Relaxed point defects in SrCu2O2 (I41/amd)

Each is one defect in a periodic cell, named by the atoms that it adds and removes. Nearby atoms may have rearranged, and its site needn't be the most stable one. Unless it was free, the lattice is the bulk crystal's, which may come from another functional.

Rb in place of one Sr atom (Cu48O48RbSr23, charge -1), relaxed in r2SCAN:
120
Lattice="-5.4591 5.4591 -9.7952 -8.1887 -8.1887 -4.8976 -8.1887 8.1887 4.8976" pbc="T T T"
O -13.63 -1.636 -13.474
Cu -12.261 -1.436 -12.272
Sr -16.285 1.36 -11.053
Sr -11.01 1.368 -11.052
O -10.917 -1.336 -11.018
O -13.648 1.365 -10.796
Cu -8.198 -0.002 -9.766
Cu -8.208 2.72 -9.797
Cu -13.652 -0.013 -9.617
Cu -13.646 2.735 -9.604
O -11.015 -4.093 -8.648
Sr -10.921 -1.362 -8.566
O -16.387 1.371 -8.579
O -10.915 1.362 -8.584
Sr -5.465 4.029 -8.589
O -19.085 4.093 -8.589
Sr -16.387 4.11 -8.577
Sr -10.909 4.104 -8.583
O -8.219 4.093 -8.579
O -16.36 6.808 -8.575
O -10.93 6.804 -8.571
O -13.645 -1.456 -8.496
O -8.196 -1.368 -8.543
O -13.653 4.2 -8.514
Cu -9.563 -4.091 -7.538
Cu -15.009 1.363 -7.354
Cu -12.285 1.372 -7.353
Cu -9.554 1.362 -7.352
Cu -9.546 6.837 -7.353
Cu -6.798 6.75 -7.36
Cu -6.835 1.345 -7.343
Cu -17.728 6.837 -7.343
Cu -15.008 6.825 -7.332
Cu -12.284 6.817 -7.328
O -8.192 -4.088 -6.349
Sr -19.108 4.102 -6.157
Sr -8.197 -1.451 -6.08
Sr -13.645 -1.361 -6.087
O -10.906 -1.373 -6.112
O -13.649 1.369 -6.112
O -8.198 1.383 -6.121
O -16.379 4.091 -6.124
Sr -13.651 4.095 -6.118
O -10.906 4.109 -6.144
Sr -8.185 4.109 -6.142
O -5.463 4.081 -6.141
O -13.648 6.834 -6.096
O -8.167 6.851 -6.133
O -16.365 9.536 -6.11
Sr -13.651 9.54 -6.106
O -10.931 9.529 -6.109
Cu -10.998 -2.727 -4.868
Cu -10.917 0.009 -4.894
Cu -5.468 -0.008 -4.886
Cu -16.378 2.729 -4.881
Cu -10.918 2.737 -4.924
Cu -5.46 2.726 -4.904
Cu -5.45 5.436 -4.9
Cu -16.384 5.455 -4.882
Cu -10.907 5.462 -4.9
Cu -10.908 8.181 -4.867
Cu -10.906 10.906 -4.905
O -11.183 -4.097 -3.664
Rb -8.188 -4.089 -3.673
O -5.189 -4.1 -3.659
O -13.656 -1.337 -3.662
O -8.205 -1.077 -3.686
O -16.378 1.357 -3.652
Sr -13.639 1.36 -3.665
O -10.943 1.39 -3.674
Sr -8.191 1.442 -3.696
O -5.447 1.371 -3.664
Sr -2.749 1.366 -3.665
O -13.54 4.092 -3.727
O -8.182 4.154 -3.695
Sr -13.643 6.821 -3.658
Sr -8.19 6.832 -3.687
O -13.65 9.501 -3.668
O -10.908 6.809 -3.645
Cu -14.997 4.095 -2.627
Cu -9.566 -1.277 -2.477
Cu -6.844 -1.273 -2.477
Cu -6.825 4.115 -2.451
Cu -4.122 4.1 -2.45
Cu -15.022 -1.351 -2.439
Cu -12.286 -1.372 -2.435
Cu -4.116 -1.367 -2.447
Cu -12.231 4.093 -2.445
Cu -9.524 4.122 -2.439
Cu -12.289 9.54 -2.435
Cu -9.557 9.556 -2.446
O -10.904 -1.387 -1.222
O -5.496 -1.379 -1.23
O -13.663 1.391 -1.231
Sr -10.91 1.375 -1.227
O -8.189 1.403 -1.242
Sr -5.465 1.376 -1.224
O -2.708 1.385 -1.227
Sr -16.381 1.462 -1.186
O -10.88 4.102 -1.201
O -5.475 4.098 -1.205
O -13.664 6.805 -1.211
Sr -10.918 6.828 -1.207
O -8.196 6.839 -1.236
O -10.918 9.56 -1.212
Cu -13.653 -0.001 -0.03
Cu -8.196 0.044 -0.008
Cu -2.731 0.008 -0.009
Cu -13.56 2.733 0.02
Cu -2.805 2.733 0.018
Cu -8.181 2.751 0.002
Cu -13.566 5.458 0.037
Cu -8.188 5.477 -0.001
Cu -8.196 8.195 0.004
O -8.184 4.114 1.238
O -10.925 6.856 1.229
Sr -10.858 4.104 1.255
Sr -5.515 4.095 1.253
Cu -9.559 6.842 2.454
O -8.198 6.812 3.678
